Relaxed crystal structures

Zn2GaO3(NO3) (P-62m), relaxed in r2SCAN+rVV10:
{"group": "P-62m", "cell": {"a": 5.522, "c": 5.692}, "sites": [["Zn", "2c", "1/3", "2/3", 0], ["Ga", "1a", 0, 0, 0], ["N", "1b", 0, 0, 0.5], ["O", "3f", 0.3214, 0, 0], ["O", "3g", 0.2283, 0, 0.5]]}

Zn2GaO3(NO3) (Cm), relaxed in r2SCAN+rVV10:
{"group": "Cm", "cell": {"a": 6.553, "b": 25.522, "c": 3.226, "beta": 119}, "sites": [["Ga", "2a", 0, 0, 0], ["Ga", "2a", 0.4993, 0, 0.0195], ["O", "2a", 0.1674, 0, 0.6643], ["O", "2a", 0.6725, 0, 0.6917], ["O", "4b", -0.0034, 0.0784, -0.006], ["O", "4b", 0.4974, 0.0758, 0.0243], ["Zn", "4b", 0.1726, 0.1029, 0.6777], ["Zn", "4b", 0.6662, 0.0991, 0.6846], ["N", "4b", 0.4441, 0.1935, 0.6391], ["O", "4b", 0.2695, 0.1626, 0.375], ["O", "4b", 0.649, 0.1759, 0.7682], ["O", "4b", 0.4125, 0.236, 0.7525]]}

Zn2GaO3(NO3) (P-1), relaxed in r2SCAN+rVV10:
{"group": "P-1", "cell": {"a": 5.696, "b": 5.448, "c": 8.49, "alpha": 95.76, "beta": 81.59, "gamma": 120.13}, "sites": [["Ga", "2i", -0.1909, 0.0111, 0.1316], ["O", "2i", 0.1304, -0.0124, 0.1075], ["O", "2i", -0.1896, 0.3397, 0.1868], ["O", "2i", 0.4711, 0.6873, 0.1176], ["Zn", "2i", 0.1378, 0.6874, 0.2148], ["Zn", "2i", 0.4899, 0.3439, 0.1445], ["O", "2i", 0.3191, 0.2947, 0.3932], ["O", "2i", 0.2549, -0.1274, 0.4342], ["N", "2i", 0.2738, 0.1076, 0.4842], ["O", "2i", 0.2403, 0.1527, 0.6308]]}

Zn2GaO3(NO3) (P-1), relaxed in r2SCAN+rVV10:
{"group": "P-1", "cell": {"a": 3.221, "b": 8.294, "c": 9.194, "alpha": 83.23, "beta": 82.75, "gamma": 77.65}, "sites": [["Ga", "2i", 0.1034, -0.238, 0.0972], ["O", "2i", 0.5334, -0.1351, 0.1329], ["Zn", "2i", 0.3761, 0.089, 0.1863], ["O", "2i", -0.1634, 0.2084, 0.1131], ["Zn", "2i", -0.2562, 0.4263, 0.1972], ["O", "2i", 0.1978, 0.5423, 0.1494], ["O", "2i", 0.2479, 0.1137, 0.3999], ["O", "2i", -0.2155, 0.3513, 0.4146], ["N", "2i", 0.0141, 0.2243, 0.4757], ["O", "2i", 0.014, 0.2064, 0.609]]}

Zn2GaO3(NO3) (P21/c), relaxed in r2SCAN+rVV10:
{"group": "P2_1/c", "cell": {"a": 9.03, "b": 9.407, "c": 5.504, "beta": 83.15}, "sites": [["Ga", "4e", 0.0882, -0.1597, 0.3165], ["O", "4e", 0.1342, -0.1789, 0.6316], ["Zn", "4e", 0.1999, -0.0153, 0.7999], ["O", "4e", 0.1513, -0.0027, 0.1466], ["Zn", "4e", 0.2027, 0.1713, 0.2863], ["O", "4e", 0.1227, 0.1553, 0.6418], ["O", "4e", 0.4264, 0.0108, 0.7514], ["O", "4e", 0.3722, 0.216, 0.9288], ["N", "4e", 0.4685, 0.1346, 0.8029], ["O", "4e", 0.5935, 0.176, 0.7404]]}

Zn2GaO3(NO3) (P-3), relaxed in r2SCAN+rVV10:
{"group": "P-3", "cell": {"a": 9.499, "c": 9.219}, "sites": [["Ga", "6g", 0.2217, 0.4427, 0.1021], ["O", "6g", 0.441, 0.5597, 0.1393], ["Zn", "6g", 0.2257, 0.113, 0.1888], ["O", "6g", 0.1152, 0.2297, 0.1497], ["Zn", "6g", 0.5483, 0.4395, 0.1847], ["O", "6g", 0.4474, 0.2174, 0.105], ["O", "6g", 0.5173, 0.3903, 0.3945], ["O", "6g", 0.3059, 0.1408, 0.3973], ["N", "6g", 0.4212, 0.26, 0.4634], ["O", "6g", 0.4423, 0.2511, 0.5914]]}

Zn2GaO3(NO3) (Cmc21), relaxed in r2SCAN+rVV10:
{"group": "Cmc2_1", "cell": {"a": 24.976, "b": 6.587, "c": 5.617}, "sites": [["Ga", "4a", 0, -0.3702, 0.3471], ["Ga", "4a", 0, -0.1298, 0.8333], ["O", "4a", 0, -0.3793, 0.0119], ["O", "4a", 0, -0.1183, 0.4977], ["O", "8b", 0.0799, -0.3695, 0.3527], ["O", "8b", 0.0776, -0.1354, 0.831], ["Zn", "8b", 0.1002, -0.3768, 0.0128], ["Zn", "8b", 0.1055, -0.1097, 0.4975], ["O", "8b", 0.1794, -0.3497, -0.0002], ["O", "8b", 0.1645, -0.0677, 0.2002], ["N", "8b", 0.1986, -0.1916, 0.0972], ["O", "8b", 0.2454, -0.1543, 0.0957]]}

Zn2GaO3(NO3) (P21/c), relaxed in r2SCAN+rVV10:
{"group": "P2_1/c", "cell": {"a": 8.838, "b": 9.461, "c": 5.476, "beta": 94.35}, "sites": [["Ga", "4e", 0.0732, -0.1612, 0.3316], ["O", "4e", 0.1102, -0.1743, 0.6655], ["Zn", "4e", 0.2072, -0.0227, 0.864], ["O", "4e", 0.1571, -0.0089, 0.1972], ["Zn", "4e", 0.215, 0.1628, 0.3659], ["O", "4e", 0.143, 0.1571, 0.699], ["O", "4e", 0.5641, 0.0339, 0.2399], ["O", "4e", 0.3929, 0.1945, 0.1364], ["N", "4e", 0.5265, 0.1467, 0.1292], ["O", "4e", 0.6183, 0.2094, 0.0117]]}

Zn2GaO3(NO3) (Ima2), relaxed in r2SCAN+rVV10:
{"group": "Ima2", "cell": {"a": 6.326, "b": 13.732, "c": 5.31}, "sites": [["Zn", "4a", 0, 0, -0.0018], ["Zn", "4b", 0.25, 0.1968, 0], ["Ga", "4b", 0.25, 0.0567, 0.5102], ["N", "4b", 0.25, 0.7029, 0.5496], ["O", "4a", 0, 0, 0.6322], ["O", "4b", 0.25, 0.0551, 0.1594], ["O", "4b", 0.25, 0.1784, 0.6447], ["O", "4b", 0.25, 0.709, 0.0442], ["O", "8c", 0.0797, 0.6542, 0.5556]]}

Zn2GaO3(NO3) (Pbca), relaxed in r2SCAN+rVV10:
{"group": "Pbca", "cell": {"a": 18.053, "b": 9.405, "c": 5.508}, "sites": [["Ga", "8c", 0.046, -0.1603, 0.3338], ["O", "8c", 0.0686, -0.1781, 0.6583], ["Zn", "8c", 0.0995, -0.0126, 0.8385], ["O", "8c", 0.0764, -0.0027, 0.1756], ["Zn", "8c", 0.0989, 0.1719, 0.3274], ["O", "8c", 0.0588, 0.1565, 0.6651], ["O", "8c", 0.2107, 0.0201, 0.7987], ["O", "8c", 0.1839, 0.2148, -0.0012], ["N", "8c", 0.2324, 0.1371, 0.8879], ["O", "8c", 0.2958, 0.1759, 0.8733]]}
